Relaxed surfaces of TeS5Bi4 (P2/m)

Miller indices refer to the conventional cell with roughly a = 7.0 Å, b = 4.1 Å, c = 9.7 Å, beta = 103.5°. A slab's termination, or an adsorbate's site, needn't be the most stable one. Unless it was free, the lattice is the bulk crystal's, which may come from another functional.

A (001) slab (8 Bi, 10 S and 2 Te atoms), relaxed in r2SCAN+rVV10:
20
Lattice="4.0896 0 0 0 7.0604 0 0 0 31.008" pbc="T T F"
S 0 2.34 7.223
S 2.045 5.815 7.396
Bi 2.045 1.185 8.615
Bi 0 4.6 8.786
S 2.045 3.528 10.717
Te 0 7.056 10.722
Bi 0 2.46 12.648
Bi 2.045 5.878 12.826
S 2.045 1.249 14.045
S 0 4.712 14.217
S 0 0.072 16.791
S 2.045 3.535 16.963
Bi 2.045 5.966 18.182
Bi 0 2.324 18.36
S 2.045 1.256 20.291
Te 0 4.788 20.286
Bi 0 0.185 22.222
Bi 2.045 3.599 22.393
S 2.045 6.03 23.612
S 0 2.444 23.785
